Relaxed structures from a DFT study of ZnO adsorbed on W(110)

They can include metastable forms and reference structures, such as a clean host or a free molecule. Learned potentials proposed many of the starting structures, and made any amorphous part.

A slab (OW64Zn), relaxed in rev-vdW-DF2 with the first 32 atoms held:
66
Lattice="10.9878 0 0 -3.6626 10.3594 0 0 0 22.5" pbc="T T F"
W 0 0 6
W 2.747 0 6
W 5.494 0 6
W 8.241 0 6
W -0.916 2.59 6
W 1.831 2.59 6
W 4.578 2.59 6
W 7.325 2.59 6
W -1.831 5.18 6
W 0.916 5.18 6
W 3.663 5.18 6
W 6.41 5.18 6
W -2.747 7.769 6
W 0 7.769 6
W 2.747 7.769 6
W 5.494 7.769 6
W 0.916 1.295 8.243
W 3.663 1.295 8.243
W 6.41 1.295 8.243
W 9.156 1.295 8.243
W 0 3.885 8.243
W 2.747 3.885 8.243
W 5.494 3.885 8.243
W 8.241 3.885 8.243
W -0.916 6.475 8.243
W 1.831 6.475 8.243
W 4.578 6.475 8.243
W 7.325 6.475 8.243
W -1.831 9.064 8.243
W 0.916 9.064 8.243
W 3.663 9.064 8.243
W 6.41 9.064 8.243
W 2.746 0.002 10.487
W 5.498 0.017 10.467
W 8.247 0 10.492
W -0.914 2.584 10.492
W 1.836 2.588 10.486
W 4.574 2.599 10.487
W 7.324 2.591 10.493
W 0.914 5.176 10.483
W 3.631 5.202 10.506
W 6.4 5.181 10.487
W 9.142 5.17 10.467
W 0.029 7.749 10.507
W 2.75 7.772 10.483
W 5.497 7.766 10.486
W 8.238 7.769 10.487
W -3.65 10.35 10.498
W -0.005 3.865 12.631
W -0.979 6.408 12.604
W 0.957 9.146 12.604
W 3.679 9.076 12.63
W 0.93 1.28 12.661
W 3.659 1.319 12.654
W 6.414 1.308 12.651
W 9.158 1.294 12.659
W 2.733 3.89 12.653
W 5.486 3.89 12.654
W 8.23 3.877 12.651
W 4.569 6.486 12.653
W 7.301 6.47 12.654
W -1.823 9.059 12.723
W 6.428 9.056 12.661
W 1.807 6.492 13.02
Zn -0.274 7.963 14.729
O 1.434 6.758 14.772

A slab (OW64Zn), relaxed in rev-vdW-DF2 with the first 32 atoms held:
66
Lattice="10.9878 0 0 -3.6626 10.3594 0 0 0 22.5" pbc="T T F"
W 0 0 6
W 2.747 0 6
W 5.494 0 6
W 8.241 0 6
W -0.916 2.59 6
W 1.831 2.59 6
W 4.578 2.59 6
W 7.325 2.59 6
W -1.831 5.18 6
W 0.916 5.18 6
W 3.663 5.18 6
W 6.41 5.18 6
W -2.747 7.769 6
W 0 7.769 6
W 2.747 7.769 6
W 5.494 7.769 6
W 0.916 1.295 8.243
W 3.663 1.295 8.243
W 6.41 1.295 8.243
W 9.156 1.295 8.243
W 0 3.885 8.243
W 2.747 3.885 8.243
W 5.494 3.885 8.243
W 8.241 3.885 8.243
W -0.916 6.475 8.243
W 1.831 6.475 8.243
W 4.578 6.475 8.243
W 7.325 6.475 8.243
W -1.831 9.064 8.243
W 0.916 9.064 8.243
W 3.663 9.064 8.243
W 6.41 9.064 8.243
W 0.003 0.002 10.493
W 2.74 0.004 10.484
W 5.486 0.001 10.489
W 8.231 0.003 10.481
W -0.916 2.6 10.483
W 1.835 2.595 10.479
W 4.582 2.588 10.495
W 7.328 2.591 10.494
W 0.92 5.18 10.48
W 3.661 5.181 10.492
W 6.402 5.182 10.483
W 9.152 5.184 10.496
W -0.01 7.777 10.5
W 2.741 7.768 10.487
W 5.49 7.757 10.481
W 8.238 7.769 10.504
W 2.748 3.887 12.649
W 8.233 3.876 12.646
W 0.913 9.07 12.645
W 6.306 9.086 12.639
W 0.948 1.305 12.653
W 3.66 1.291 12.661
W 6.397 1.311 12.662
W 9.141 1.314 12.692
W -0.013 3.896 12.655
W 5.489 3.906 12.659
W -0.853 6.437 12.674
W 1.829 6.477 12.656
W 4.593 6.479 12.653
W 7.321 6.495 12.717
W -1.869 9.072 12.742
W 3.63 9.074 12.658
O -2.189 7.357 13.89
Zn 10.734 0.203 14.711

A slab (OW64Zn), relaxed in rev-vdW-DF2 with the first 32 atoms held:
66
Lattice="10.9878 0 0 -3.6626 10.3594 0 0 0 22.5" pbc="T T F"
W 0 0 6
W 2.747 0 6
W 5.494 0 6
W 8.241 0 6
W -0.916 2.59 6
W 1.831 2.59 6
W 4.578 2.59 6
W 7.325 2.59 6
W -1.831 5.18 6
W 0.916 5.18 6
W 3.663 5.18 6
W 6.41 5.18 6
W -2.747 7.769 6
W 0 7.769 6
W 2.747 7.769 6
W 5.494 7.769 6
W 0.916 1.295 8.243
W 3.663 1.295 8.243
W 6.41 1.295 8.243
W 9.156 1.295 8.243
W 0 3.885 8.243
W 2.747 3.885 8.243
W 5.494 3.885 8.243
W 8.241 3.885 8.243
W -0.916 6.475 8.243
W 1.831 6.475 8.243
W 4.578 6.475 8.243
W 7.325 6.475 8.243
W -1.831 9.064 8.243
W 0.916 9.064 8.243
W 3.663 9.064 8.243
W 6.41 9.064 8.243
W 2.745 0.001 10.483
W 5.49 0.006 10.49
W 1.801 2.61 10.509
W 4.568 2.593 10.487
W 7.316 2.592 10.487
W 10.062 2.576 10.473
W -1.802 5.158 10.509
W 0.911 5.173 10.482
W 3.664 5.181 10.492
W 6.411 5.178 10.483
W -2.74 7.761 10.487
W 0.001 7.771 10.492
W 2.76 7.788 10.462
W 5.501 7.768 10.49
W -3.657 10.351 10.487
W 4.577 10.358 10.49
W 0.914 1.268 12.644
W 9.148 1.283 12.624
W 8.216 3.874 12.645
W 1.851 6.503 12.643
W 3.66 9.061 12.635
W 3.658 1.301 12.658
W 6.402 1.302 12.655
W 2.768 3.897 12.663
W 5.489 3.885 12.653
W -0.911 6.497 12.663
W 4.593 6.469 12.658
W 7.332 6.472 12.658
W -1.83 9.059 12.653
W 0.905 9.077 12.658
W 6.418 9.06 12.655
W -0.046 3.821 13
O -0.005 3.876 14.809
Zn 1.177 5.523 14.889
